Relaxed structures from a DFT study of SiHMe3 adsorbed on bare C54-TiSi2(001)

They can include metastable forms and reference structures, such as a clean host or a free molecule. Learned potentials proposed many of the starting structures, and made any amorphous part.

A slab (C3H10Si65Ti32), relaxed in r2SCAN+rVV10 with the first 48 atoms held:
110
Lattice="12.5473 0 0 -1.763 12.492 0 0 0 27" pbc="T T F"
Si 4.962 0.254 5
Ti 2.242 0.781 5
Si 12.07 1.307 5
Si 9.447 1.816 5
Ti 6.727 2.342 5
Si 4.008 2.869 5
Si 1.384 3.377 5
Ti 11.212 3.904 5
Si 8.493 4.43 5
Si 5.869 4.939 5
Ti 3.15 5.465 5
Si 0.43 5.992 5
Si 10.354 6.5 5
Ti 7.635 7.027 5
Si 4.915 7.553 5
Si 2.292 8.062 5
Ti -0.428 8.588 5
Si 9.4 9.115 5
Si 6.776 9.623 5
Ti 4.057 10.15 5
Si 1.337 10.676 5
Si -1.286 11.184 5
Ti 8.542 11.711 5
Si 5.822 12.238 5
Ti 0 0 7.127
Si 9.828 0.527 7.127
Si 7.204 1.035 7.127
Ti 4.485 1.562 7.127
Si 1.765 2.088 7.127
Si 11.689 2.596 7.127
Ti 8.97 3.123 7.127
Si 6.25 3.65 7.127
Si 3.627 4.158 7.127
Ti 0.907 4.684 7.127
Si 10.735 5.211 7.127
Si 8.112 5.719 7.127
Ti 5.392 6.246 7.127
Si 2.673 6.773 7.127
Si 0.049 7.281 7.127
Ti 9.877 7.808 7.127
Si 7.157 8.334 7.127
Si 4.534 8.842 7.127
Ti 1.815 9.369 7.127
Si -0.905 9.896 7.127
Si 9.019 10.404 7.127
Ti 6.299 10.931 7.127
Si 3.58 11.457 7.127
Si 0.956 11.965 7.127
Ti 6.272 0.001 9.246
Ti 2.695 3.124 9.245
Ti 11.664 6.245 9.248
Ti 8.088 9.37 9.248
Si 3.539 0.578 9.29
Si 0.908 1.069 9.262
Ti 10.759 1.562 9.349
Si 8.061 2.052 9.258
Si 5.428 2.549 9.302
Si -0.037 3.702 9.29
Si 9.875 4.192 9.263
Si 4.484 5.17 9.268
Si 1.854 5.667 9.292
Si 8.931 6.827 9.291
Si 6.293 7.321 9.26
Ti 3.601 7.809 9.341
Si 0.905 8.3 9.262
Si 10.822 8.789 9.292
Si 5.353 9.948 9.29
Si 2.722 10.439 9.264
Ti 0.025 10.931 9.348
Si 9.877 11.421 9.262
Si 7.243 11.913 9.29
Ti 7.182 4.684 9.353
Si 11.284 0.037 11.394
Ti 8.602 0.73 11.39
Ti 0.358 2.386 11.388
Si 10.227 3.084 11.398
Si 7.713 3.152 11.382
Ti 5.012 3.858 11.429
Ti 9.337 5.514 11.386
Si 6.657 6.224 11.387
Si 4.136 6.306 11.386
Ti 1.449 6.981 11.394
Ti 5.755 8.641 11.392
Si 3.073 9.322 11.397
Si 0.562 9.412 11.393
Ti 10.418 10.101 11.39
Ti 2.181 11.759 11.392
Si -0.515 12.449 11.398
Si 5.86 1.179 11.47
Si 3.106 1.93 11.454
Si 2.255 4.306 11.457
Si -0.462 5.068 11.472
Si 11.255 7.425 11.47
Si 8.501 8.193 11.473
Si 7.67 10.549 11.471
Si 4.924 11.312 11.47
H 5.309 3.887 13.336
H 2.721 4.855 14.671
H 3.498 1.89 14.787
Si 4.981 3.863 14.811
H 3.958 6.113 14.783
H 5.193 1.403 14.897
C 4.459 2.133 15.245
C 3.662 5.128 15.152
H 6.932 5.318 15.23
H 7.394 3.615 15.287
C 6.617 4.329 15.57
H 3.488 5.207 16.229
H 4.36 2.028 16.329
H 6.555 4.348 16.661

A slab (C3H10Si65Ti32), relaxed in r2SCAN+rVV10 with the first 48 atoms held:
110
Lattice="12.5473 0 0 -1.763 12.492 0 0 0 27" pbc="T T F"
Si 4.962 0.254 5
Ti 2.242 0.781 5
Si 12.07 1.307 5
Si 9.447 1.816 5
Ti 6.727 2.342 5
Si 4.008 2.869 5
Si 1.384 3.377 5
Ti 11.212 3.904 5
Si 8.493 4.43 5
Si 5.869 4.939 5
Ti 3.15 5.465 5
Si 0.43 5.992 5
Si 10.354 6.5 5
Ti 7.635 7.027 5
Si 4.915 7.553 5
Si 2.292 8.062 5
Ti -0.428 8.588 5
Si 9.4 9.115 5
Si 6.776 9.623 5
Ti 4.057 10.15 5
Si 1.337 10.676 5
Si -1.286 11.184 5
Ti 8.542 11.711 5
Si 5.822 12.238 5
Ti 0 0 7.127
Si 9.828 0.527 7.127
Si 7.204 1.035 7.127
Ti 4.485 1.562 7.127
Si 1.765 2.088 7.127
Si 11.689 2.596 7.127
Ti 8.97 3.123 7.127
Si 6.25 3.65 7.127
Si 3.627 4.158 7.127
Ti 0.907 4.684 7.127
Si 10.735 5.211 7.127
Si 8.112 5.719 7.127
Ti 5.392 6.246 7.127
Si 2.673 6.773 7.127
Si 0.049 7.281 7.127
Ti 9.877 7.808 7.127
Si 7.157 8.334 7.127
Si 4.534 8.842 7.127
Ti 1.815 9.369 7.127
Si -0.905 9.896 7.127
Si 9.019 10.404 7.127
Ti 6.299 10.931 7.127
Si 3.58 11.457 7.127
Si 0.956 11.965 7.127
Ti 6.273 -0.001 9.248
Ti 2.698 3.123 9.248
Ti -0.882 6.245 9.245
Ti 8.089 9.369 9.247
Si 3.54 0.579 9.291
Si 0.91 1.07 9.262
Ti 10.76 1.56 9.341
Si 8.069 2.05 9.26
Si 5.431 2.542 9.291
Si -0.039 3.702 9.293
Si 9.877 4.198 9.268
Si 4.486 5.177 9.263
Si 1.852 5.666 9.29
Si 8.935 6.821 9.301
Si 6.301 7.318 9.257
Ti 3.602 7.807 9.349
Si 0.906 8.301 9.262
Si 10.822 8.791 9.291
Si 5.355 9.947 9.29
Si 2.722 10.44 9.262
Ti 0.026 10.931 9.349
Si 9.876 11.423 9.264
Si 7.245 11.912 9.29
Ti 7.18 4.686 9.353
Si 11.287 0.048 11.398
Ti 8.606 0.729 11.391
Ti 0.366 2.388 11.395
Si 7.706 3.146 11.387
Si 10.227 3.065 11.387
Ti 5.025 3.855 11.386
Ti 9.348 5.511 11.428
Si 6.647 6.218 11.382
Si 4.133 6.285 11.398
Ti 1.456 6.983 11.387
Ti 5.76 8.639 11.39
Si 3.078 9.332 11.394
Si 0.565 9.412 11.398
Ti 10.417 10.103 11.392
Ti 2.18 11.76 11.39
Si -0.51 12.45 11.394
Si 5.858 1.175 11.473
Si 3.108 1.943 11.471
Si 2.277 4.3 11.472
Si -0.445 5.065 11.459
Si 11.255 7.439 11.455
Si 8.501 8.192 11.47
Si 7.674 10.55 11.469
Si 4.928 11.312 11.471
H 9.049 5.489 13.334
H 11.61 4.498 14.686
H 10.372 3.24 14.776
Si 9.349 5.491 14.814
H 10.826 7.467 14.814
H 9.131 7.948 14.934
H 7.393 4.029 15.187
C 10.664 4.221 15.156
H 6.928 5.732 15.248
C 9.867 7.216 15.273
C 7.7 5.016 15.539
H 10.83 4.132 16.234
H 9.969 7.31 16.357
H 7.742 4.988 16.631

A slab (C3H10Si65Ti32), relaxed in r2SCAN+rVV10 with the first 48 atoms held:
110
Lattice="12.5473 0 0 -1.763 12.492 0 0 0 27" pbc="T T F"
Si 4.962 0.254 5
Ti 2.242 0.781 5
Si 12.07 1.307 5
Si 9.447 1.816 5
Ti 6.727 2.342 5
Si 4.008 2.869 5
Si 1.384 3.377 5
Ti 11.212 3.904 5
Si 8.493 4.43 5
Si 5.869 4.939 5
Ti 3.15 5.465 5
Si 0.43 5.992 5
Si 10.354 6.5 5
Ti 7.635 7.027 5
Si 4.915 7.553 5
Si 2.292 8.062 5
Ti -0.428 8.588 5
Si 9.4 9.115 5
Si 6.776 9.623 5
Ti 4.057 10.15 5
Si 1.337 10.676 5
Si -1.286 11.184 5
Ti 8.542 11.711 5
Si 5.822 12.238 5
Ti 0 0 7.127
Si 9.828 0.527 7.127
Si 7.204 1.035 7.127
Ti 4.485 1.562 7.127
Si 1.765 2.088 7.127
Si 11.689 2.596 7.127
Ti 8.97 3.123 7.127
Si 6.25 3.65 7.127
Si 3.627 4.158 7.127
Ti 0.907 4.684 7.127
Si 10.735 5.211 7.127
Si 8.112 5.719 7.127
Ti 5.392 6.246 7.127
Si 2.673 6.773 7.127
Si 0.049 7.281 7.127
Ti 9.877 7.808 7.127
Si 7.157 8.334 7.127
Si 4.534 8.842 7.127
Ti 1.815 9.369 7.127
Si -0.905 9.896 7.127
Si 9.019 10.404 7.127
Ti 6.299 10.931 7.127
Si 3.58 11.457 7.127
Si 0.956 11.965 7.127
Ti 6.275 0.001 9.248
Ti 2.695 3.123 9.245
Ti -0.881 6.246 9.245
Ti 8.087 9.367 9.248
Si 3.539 0.579 9.291
Si 0.908 1.07 9.264
Ti 10.758 1.562 9.347
Si 8.063 2.053 9.262
Si 5.428 2.544 9.291
Si -0.038 3.7 9.293
Si 9.878 4.192 9.262
Ti 7.182 4.685 9.348
Si 4.483 5.175 9.258
Si 1.85 5.672 9.302
Si 8.934 6.823 9.29
Si 6.298 7.315 9.262
Si 0.907 8.294 9.271
Si 10.825 8.788 9.29
Si 5.354 9.949 9.291
Si 2.715 10.444 9.259
Ti 0.024 10.931 9.341
Si 9.875 11.423 9.262
Si 7.246 11.91 9.292
Ti 3.605 7.806 9.352
Si 11.295 0.043 11.392
Ti 8.605 0.732 11.39
Ti 0.37 2.389 11.393
Si 10.222 3.082 11.397
Si 7.71 3.16 11.393
Ti 5.026 3.853 11.39
Ti 9.326 5.508 11.389
Si 6.649 6.207 11.397
Si 4.134 6.274 11.384
Ti 1.433 6.978 11.43
Si 11.218 7.434 11.449
Ti 5.761 8.638 11.386
Si 3.081 9.346 11.384
Si 0.562 9.431 11.391
Ti 10.419 10.104 11.393
Ti 2.18 11.764 11.393
Si -0.504 12.442 11.395
Si 5.856 1.182 11.469
Si 3.113 1.941 11.468
Si 2.286 4.303 11.467
Si -0.478 5.054 11.461
Si 8.508 8.189 11.471
Si 7.678 10.549 11.468
Si 4.926 11.317 11.473
H 1.71 7.024 13.341
H -1.006 7.387 14.727
H 0.477 4.7 14.816
Si 1.428 6.975 14.824
H -0.112 8.909 14.774
H 2.232 4.641 14.976
H 3.84 7.325 15.25
C -0.149 7.894 15.174
H 2.977 8.864 15.175
C 1.335 5.179 15.291
C 2.918 7.835 15.537
H -0.312 7.959 16.254
H 1.233 5.07 16.374
H 2.872 7.861 16.629

A slab (C3H10Si65Ti32), relaxed in r2SCAN+rVV10 with the first 48 atoms held:
110
Lattice="12.5473 0 0 -1.763 12.492 0 0 0 27" pbc="T T F"
Si 4.962 0.254 5
Ti 2.242 0.781 5
Si 12.07 1.307 5
Si 9.447 1.816 5
Ti 6.727 2.342 5
Si 4.008 2.869 5
Si 1.384 3.377 5
Ti 11.212 3.904 5
Si 8.493 4.43 5
Si 5.869 4.939 5
Ti 3.15 5.465 5
Si 0.43 5.992 5
Si 10.354 6.5 5
Ti 7.635 7.027 5
Si 4.915 7.553 5
Si 2.292 8.062 5
Ti -0.428 8.588 5
Si 9.4 9.115 5
Si 6.776 9.623 5
Ti 4.057 10.15 5
Si 1.337 10.676 5
Si -1.286 11.184 5
Ti 8.542 11.711 5
Si 5.822 12.238 5
Ti 0 0 7.127
Si 9.828 0.527 7.127
Si 7.204 1.035 7.127
Ti 4.485 1.562 7.127
Si 1.765 2.088 7.127
Si 11.689 2.596 7.127
Ti 8.97 3.123 7.127
Si 6.25 3.65 7.127
Si 3.627 4.158 7.127
Ti 0.907 4.684 7.127
Si 10.735 5.211 7.127
Si 8.112 5.719 7.127
Ti 5.392 6.246 7.127
Si 2.673 6.773 7.127
Si 0.049 7.281 7.127
Ti 9.877 7.808 7.127
Si 7.157 8.334 7.127
Si 4.534 8.842 7.127
Ti 1.815 9.369 7.127
Si -0.905 9.896 7.127
Si 9.019 10.404 7.127
Ti 6.299 10.931 7.127
Si 3.58 11.457 7.127
Si 0.956 11.965 7.127
Ti 6.276 0 9.248
Ti 2.696 3.122 9.245
Ti -0.88 6.245 9.247
Ti 8.088 9.368 9.248
Si 3.538 0.579 9.293
Si 0.908 1.076 9.268
Si 8.064 2.054 9.263
Si 5.43 2.543 9.29
Si -0.035 3.698 9.302
Si 9.879 4.194 9.258
Ti 7.18 4.684 9.349
Si 4.483 5.178 9.262
Si 1.852 5.668 9.29
Si 8.933 6.824 9.29
Si 6.3 7.317 9.262
Ti 3.604 7.807 9.349
Si 0.907 8.3 9.264
Si 10.823 8.789 9.29
Si 5.354 9.948 9.291
Si 2.724 10.439 9.262
Ti 0.027 10.93 9.341
Si 9.883 11.419 9.26
Si 7.245 11.911 9.291
Ti 10.758 1.563 9.353
Si 11.283 0.023 11.388
Ti 8.602 0.732 11.386
Ti 0.378 2.389 11.429
Si 10.225 3.094 11.382
Si 7.711 3.162 11.398
Ti 5.033 3.86 11.387
Ti 9.337 5.516 11.39
Si 6.656 6.209 11.394
Si 4.143 6.289 11.398
Ti 1.448 6.98 11.392
Ti 5.758 8.637 11.391
Si 3.068 9.327 11.394
Si 0.554 9.416 11.398
Ti 10.421 10.098 11.391
Ti 2.18 11.756 11.394
Si -0.505 12.435 11.386
Si 5.854 1.177 11.472
Si 3.132 1.942 11.46
Si 2.285 4.318 11.452
Si -0.469 5.069 11.471
Si 11.252 7.427 11.47
Si 8.506 8.189 11.471
Si 7.673 10.545 11.473
Si 4.921 11.312 11.471
H 0.079 2.373 13.338
H 2.593 1.241 14.673
H 1.281 0.06 14.778
Si 0.398 2.37 14.815
H 1.999 4.247 14.802
H 0.339 4.838 14.919
C 1.636 1.024 15.152
H 10.91 1.031 15.221
H 10.547 2.759 15.276
C 1.026 4.061 15.261
C 11.28 2.001 15.562
H 1.805 0.929 16.228
H 1.134 4.154 16.345
H 11.334 1.977 16.654

A slab (C3H10Si65Ti32), relaxed in r2SCAN+rVV10 with the first 48 atoms held:
110
Lattice="12.5473 0 0 -1.763 12.492 0 0 0 27" pbc="T T F"
Si 4.962 0.254 5
Ti 2.242 0.781 5
Si 12.07 1.307 5
Si 9.447 1.816 5
Ti 6.727 2.342 5
Si 4.008 2.869 5
Si 1.384 3.377 5
Ti 11.212 3.904 5
Si 8.493 4.43 5
Si 5.869 4.939 5
Ti 3.15 5.465 5
Si 0.43 5.992 5
Si 10.354 6.5 5
Ti 7.635 7.027 5
Si 4.915 7.553 5
Si 2.292 8.062 5
Ti -0.428 8.588 5
Si 9.4 9.115 5
Si 6.776 9.623 5
Ti 4.057 10.15 5
Si 1.337 10.676 5
Si -1.286 11.184 5
Ti 8.542 11.711 5
Si 5.822 12.238 5
Ti 0 0 7.127
Si 9.828 0.527 7.127
Si 7.204 1.035 7.127
Ti 4.485 1.562 7.127
Si 1.765 2.088 7.127
Si 11.689 2.596 7.127
Ti 8.97 3.123 7.127
Si 6.25 3.65 7.127
Si 3.627 4.158 7.127
Ti 0.907 4.684 7.127
Si 10.735 5.211 7.127
Si 8.112 5.719 7.127
Ti 5.392 6.246 7.127
Si 2.673 6.773 7.127
Si 0.049 7.281 7.127
Ti 9.877 7.808 7.127
Si 7.157 8.334 7.127
Si 4.534 8.842 7.127
Ti 1.815 9.369 7.127
Si -0.905 9.896 7.127
Si 9.019 10.404 7.127
Ti 6.299 10.931 7.127
Si 3.58 11.457 7.127
Si 0.956 11.965 7.127
Si 0.896 1.088 9.24
Ti 2.701 3.123 9.245
Ti 11.661 6.245 9.245
Si 0.918 8.281 9.239
Ti 8.088 9.371 9.249
Ti 4.51 12.49 9.249
Si 3.546 0.573 9.313
Ti 10.754 1.563 9.339
Si 8.059 2.052 9.262
Si 5.431 2.543 9.293
Si -0.038 3.703 9.285
Si 9.877 4.193 9.263
Si 4.485 5.176 9.263
Si 1.852 5.666 9.285
Si 8.93 6.827 9.293
Si 6.303 7.316 9.262
Ti 3.608 7.806 9.339
Si 10.815 8.797 9.315
Si 5.352 9.949 9.292
Si 2.722 10.441 9.275
Si 9.877 11.42 9.275
Si 7.246 11.912 9.293
Ti 7.181 4.684 9.352
Ti 0.026 10.931 9.35
Si 1.263 0.004 11.332
Si 0.551 9.364 11.331
Si 11.284 0.074 11.388
Ti 8.602 0.735 11.394
Ti 0.367 2.4 11.388
Si 10.231 3.075 11.394
Si 7.718 3.161 11.396
Ti 5.024 3.857 11.39
Ti 9.337 5.511 11.39
Si 6.642 6.207 11.397
Si 4.129 6.294 11.395
Ti 1.447 6.969 11.387
Ti 5.758 8.634 11.394
Si 3.077 9.296 11.39
Ti 10.423 10.119 11.448
Ti 2.175 11.743 11.442
Si 5.847 1.179 11.469
Si 3.106 1.96 11.476
Si 2.273 4.317 11.458
Si -0.458 5.05 11.457
Si 11.254 7.405 11.475
Si 8.515 8.188 11.468
Si 7.663 10.553 11.468
Si 4.934 11.306 11.468
H -1.283 9.436 13.584
H 1.895 10.745 13.564
H 10.785 11.194 13.685
H 1.104 12.375 13.767
C 11.084 10.298 14.247
C 1.472 11.476 14.275
H 10.253 10.028 14.901
H 2.285 11.779 14.939
H 1.018 8.34 15.041
Si 0.104 10.617 15.246
C 0.748 8.986 15.882
H -0.266 11.512 16.377
H -0.003 8.462 16.475
H 1.637 9.117 16.502

A slab (C3H10Si65Ti32), relaxed in r2SCAN+rVV10 with the first 48 atoms held:
110
Lattice="12.5473 0 0 -1.763 12.492 0 0 0 27" pbc="T T F"
Si 4.962 0.254 5
Ti 2.242 0.781 5
Si 12.07 1.307 5
Si 9.447 1.816 5
Ti 6.727 2.342 5
Si 4.008 2.869 5
Si 1.384 3.377 5
Ti 11.212 3.904 5
Si 8.493 4.43 5
Si 5.869 4.939 5
Ti 3.15 5.465 5
Si 0.43 5.992 5
Si 10.354 6.5 5
Ti 7.635 7.027 5
Si 4.915 7.553 5
Si 2.292 8.062 5
Ti -0.428 8.588 5
Si 9.4 9.115 5
Si 6.776 9.623 5
Ti 4.057 10.15 5
Si 1.337 10.676 5
Si -1.286 11.184 5
Ti 8.542 11.711 5
Si 5.822 12.238 5
Ti 0 0 7.127
Si 9.828 0.527 7.127
Si 7.204 1.035 7.127
Ti 4.485 1.562 7.127
Si 1.765 2.088 7.127
Si 11.689 2.596 7.127
Ti 8.97 3.123 7.127
Si 6.25 3.65 7.127
Si 3.627 4.158 7.127
Ti 0.907 4.684 7.127
Si 10.735 5.211 7.127
Si 8.112 5.719 7.127
Ti 5.392 6.246 7.127
Si 2.673 6.773 7.127
Si 0.049 7.281 7.127
Ti 9.877 7.808 7.127
Si 7.157 8.334 7.127
Si 4.534 8.842 7.127
Ti 1.815 9.369 7.127
Si -0.905 9.896 7.127
Si 9.019 10.404 7.127
Ti 6.299 10.931 7.127
Si 3.58 11.457 7.127
Si 0.956 11.965 7.127
Ti -0.876 6.25 9.243
Ti 8.088 9.358 9.241
Si 9.876 11.414 9.247
Ti 4.532 12.476 9.239
Si 3.561 0.54 9.252
Si 0.898 1.061 9.272
Si 8.061 2.055 9.268
Si 5.428 2.541 9.32
Ti 2.695 3.132 9.319
Si -0.055 3.705 9.327
Si 9.891 4.181 9.25
Si 4.503 5.162 9.283
Si 1.848 5.699 9.28
Si 8.94 6.813 9.282
Si 6.304 7.303 9.261
Ti 3.606 7.808 9.313
Si 0.895 8.32 9.257
Si 10.819 8.797 9.282
Si 5.358 9.928 9.29
Si 2.742 10.423 9.258
Ti 0.023 10.923 9.323
Si 7.249 11.911 9.29
Ti 10.759 1.563 9.356
Ti 7.201 4.665 9.368
Si 11.236 0.019 11.349
Si 3.222 1.736 11.323
Ti 8.562 0.7 11.39
Ti 0.331 2.319 11.436
Si 7.788 3.163 11.407
Ti 9.381 5.493 11.372
Si 6.65 6.198 11.385
Si 4.074 6.315 11.366
Ti 1.434 7.016 11.368
Si 11.219 7.476 11.431
Si 8.54 8.15 11.447
Ti 5.777 8.622 11.396
Si 3.092 9.282 11.378
Si 0.564 9.467 11.38
Ti 10.406 10.102 11.394
Si 4.913 11.266 11.448
Ti 2.201 11.726 11.388
Si -0.519 12.392 11.388
Si 5.883 1.158 11.455
Si 10.37 3.071 11.456
Ti 5.011 3.841 11.484
Si -0.471 5.121 11.491
Si 7.664 10.529 11.46
Si 2.235 4.355 11.561
H 11.371 2.515 12.669
H 5.19 2.877 13.709
H 5.34 4.677 13.687
Si 2.869 3.98 13.82
C 4.756 3.822 14.07
H 2.448 1.552 14.301
H 2.865 6.424 14.342
H 0.989 2.517 14.554
H 1.274 5.699 14.64
C 2.077 2.506 14.681
C 2.352 5.541 14.734
H 4.962 3.826 15.145
H 2.278 2.546 15.756
H 2.59 5.462 15.799

A slab (C3H10Si65Ti32), relaxed in rev-vdW-DF2 with the first 48 atoms held:
110
Lattice="12.6175 0 0 -1.7729 12.5619 0 0 0 27.1512" pbc="T T F"
Si 4.99 0.255 5.028
Ti 2.255 0.785 5.028
Si 12.138 1.314 5.028
Si 9.5 1.826 5.028
Ti 6.765 2.355 5.028
Si 4.03 2.885 5.028
Si 1.392 3.396 5.028
Ti 11.275 3.926 5.028
Si 8.541 4.455 5.028
Si 5.902 4.967 5.028
Ti 3.168 5.496 5.028
Si 0.432 6.026 5.028
Si 10.412 6.536 5.028
Ti 7.678 7.066 5.028
Si 4.942 7.595 5.028
Si 2.305 8.107 5.028
Ti -0.43 8.636 5.028
Si 9.453 9.166 5.028
Si 6.814 9.677 5.028
Ti 4.08 10.207 5.028
Si 1.344 10.736 5.028
Si -1.293 11.247 5.028
Ti 8.59 11.777 5.028
Si 5.855 12.306 5.028
Ti 0 0 7.167
Si 9.883 0.53 7.167
Si 7.244 1.041 7.167
Ti 4.51 1.571 7.167
Si 1.775 2.1 7.167
Si 11.755 2.611 7.167
Ti 9.02 3.141 7.167
Si 6.285 3.67 7.167
Si 3.647 4.181 7.167
Ti 0.912 4.71 7.167
Si 10.795 5.24 7.167
Si 8.157 5.751 7.167
Ti 5.422 6.281 7.167
Si 2.688 6.811 7.167
Si 0.049 7.322 7.167
Ti 9.932 7.852 7.167
Si 7.197 8.381 7.167
Si 4.559 8.892 7.167
Ti 1.825 9.421 7.167
Si -0.91 9.951 7.167
Si 9.069 10.462 7.167
Ti 6.334 10.992 7.167
Si 3.6 11.521 7.167
Si 0.961 12.032 7.167
Ti 6.308 -0.001 9.3
Si 3.566 0.579 9.341
Si 0.911 1.07 9.315
Si 8.118 2.067 9.312
Si 5.454 2.56 9.34
Ti 2.714 3.14 9.3
Si -0.033 3.719 9.342
Si 9.93 4.213 9.321
Si 4.515 5.213 9.315
Si 1.855 5.701 9.339
Ti -0.887 6.28 9.299
Si 8.991 6.857 9.349
Si 6.331 7.354 9.31
Si 0.914 8.354 9.314
Si 10.875 8.844 9.341
Ti 8.134 9.422 9.298
Si 5.391 10.001 9.339
Si 2.733 10.492 9.315
Si 9.935 11.493 9.317
Si 7.279 11.982 9.339
Ti 10.82 1.569 9.385
Ti 7.221 4.712 9.398
Ti 3.622 7.851 9.393
Ti 0.026 10.992 9.394
Ti 8.646 0.739 11.445
Ti 0.377 2.394 11.448
Ti 5.045 3.884 11.439
Si 6.691 6.237 11.447
Ti 1.453 7.027 11.44
Ti 5.798 8.681 11.444
Ti 10.466 10.167 11.446
Ti 2.199 11.818 11.444
Si 11.342 0.069 11.463
Si 5.871 1.192 11.535
Si 3.142 1.945 11.533
Si 10.294 3.061 11.455
Si 7.742 3.181 11.451
Si 2.276 4.333 11.535
Si -0.433 5.08 11.521
Ti 9.408 5.535 11.474
Si 4.148 6.339 11.464
Si 11.297 7.491 11.52
Si 8.562 8.232 11.533
Si 3.101 9.365 11.46
Si 0.559 9.482 11.463
Si 7.701 10.616 11.533
Si 4.972 11.367 11.533
Si -0.506 12.5 11.461
H 9.106 5.524 13.381
H 10.527 3.295 14.823
H 11.676 4.655 14.802
Si 9.331 5.474 14.884
H 10.652 7.57 14.988
H 7.47 3.844 15.105
H 8.909 7.915 15.068
C 10.734 4.292 15.24
H 6.866 5.516 15.209
C 9.696 7.228 15.413
C 7.684 4.844 15.513
H 10.876 4.186 16.327
H 9.76 7.299 16.51
H 7.678 4.773 16.612

A slab (C3H10Si65Ti32), relaxed in vdW-DF2 with the first 48 atoms held:
110
Lattice="12.8861 0 0 -1.8106 12.8293 0 0 0 27.729" pbc="T T F"
Si 5.096 0.261 5.135
Ti 2.303 0.802 5.135
Si 12.396 1.342 5.135
Si 9.702 1.865 5.135
Ti 6.909 2.405 5.135
Si 4.116 2.946 5.135
Si 1.421 3.468 5.135
Ti 11.515 4.009 5.135
Si 8.722 4.55 5.135
Si 6.028 5.072 5.135
Ti 3.235 5.613 5.135
Si 0.442 6.154 5.135
Si 10.634 6.676 5.135
Ti 7.841 7.217 5.135
Si 5.048 7.757 5.135
Si 2.354 8.28 5.135
Ti -0.44 8.82 5.135
Si 9.654 9.361 5.135
Si 6.959 9.883 5.135
Ti 4.166 10.424 5.135
Si 1.373 10.964 5.135
Si -1.321 11.486 5.135
Ti 8.773 12.027 5.135
Si 5.979 12.568 5.135
Ti 0 0 7.319
Si 10.093 0.541 7.319
Si 7.399 1.063 7.319
Ti 4.606 1.604 7.319
Si 1.813 2.144 7.319
Si 12.005 2.666 7.319
Ti 9.212 3.207 7.319
Si 6.419 3.749 7.319
Si 3.725 4.27 7.319
Ti 0.931 4.811 7.319
Si 11.025 5.352 7.319
Si 8.331 5.873 7.319
Ti 5.538 6.415 7.319
Si 2.745 6.956 7.319
Si 0.05 7.478 7.319
Ti 10.144 8.019 7.319
Si 7.35 8.559 7.319
Si 4.656 9.081 7.319
Ti 1.864 9.622 7.319
Si -0.929 10.163 7.319
Si 9.262 10.685 7.319
Ti 6.469 11.226 7.319
Si 3.677 11.766 7.319
Si 0.982 12.288 7.319
Si 0.861 1.116 9.435
Si 6.345 7.531 9.449
Si 1.005 8.51 9.434
Si 3.777 0.512 9.491
Si 8.398 2.098 9.456
Si 5.424 2.705 9.492
Si -0.065 3.84 9.477
Si 10.133 4.23 9.549
Ti 7.369 4.814 9.51
Si 4.609 5.406 9.541
Si 1.926 5.786 9.48
Si 9.344 6.918 9.512
Si 10.969 9.116 9.488
Si 5.448 10.239 9.509
Si 2.801 10.647 9.533
Ti 0.023 11.227 9.533
Si 10.131 11.803 9.533
Si 7.493 12.217 9.512
Ti 6.449 0.035 9.581
Ti 11.087 1.582 9.572
Ti 2.765 3.174 9.584
Ti -0.897 6.446 9.572
Ti 3.669 8.032 9.587
Ti 8.296 9.583 9.585
Si 7.679 6.909 11.339
Si 2.091 0.463 11.447
Si 7.089 2.756 11.372
Si -0.202 9.189 11.441
Ti 8.802 0.746 11.609
Ti 0.388 2.483 11.574
Ti 4.863 3.988 11.638
Ti 1.461 7.145 11.574
Ti 5.934 8.884 11.61
Ti 10.412 10.35 11.636
Ti 2.53 12.094 11.636
Si 10.286 2.974 11.676
Si 2.154 4.662 11.724
Si -0.318 4.972 11.711
Ti 9.847 5.589 11.702
Si 4.527 6.603 11.719
Si 2.554 9.508 11.749
Si 5.231 11.368 11.749
Si 12.263 0.099 11.756
Si 7.707 11.101 11.754
Si 6.343 0.677 12.533
Si 2.879 2.551 12.542
Si 11.84 7.101 12.483
Si 8.393 8.971 12.539
H 9.289 5.392 13.627
H 7.084 3.578 14.595
H 6.521 5.259 14.66
H 10.087 2.898 15.121
C 7.192 4.529 15.125
Si 8.978 5.133 15.086
H 11.233 4.175 15.552
H 8.525 7.543 15.555
C 10.203 3.831 15.679
H 10.22 7.152 15.859
C 9.197 6.784 15.965
H 6.859 4.376 16.156
H 10.049 3.614 16.74
H 8.98 6.68 17.033
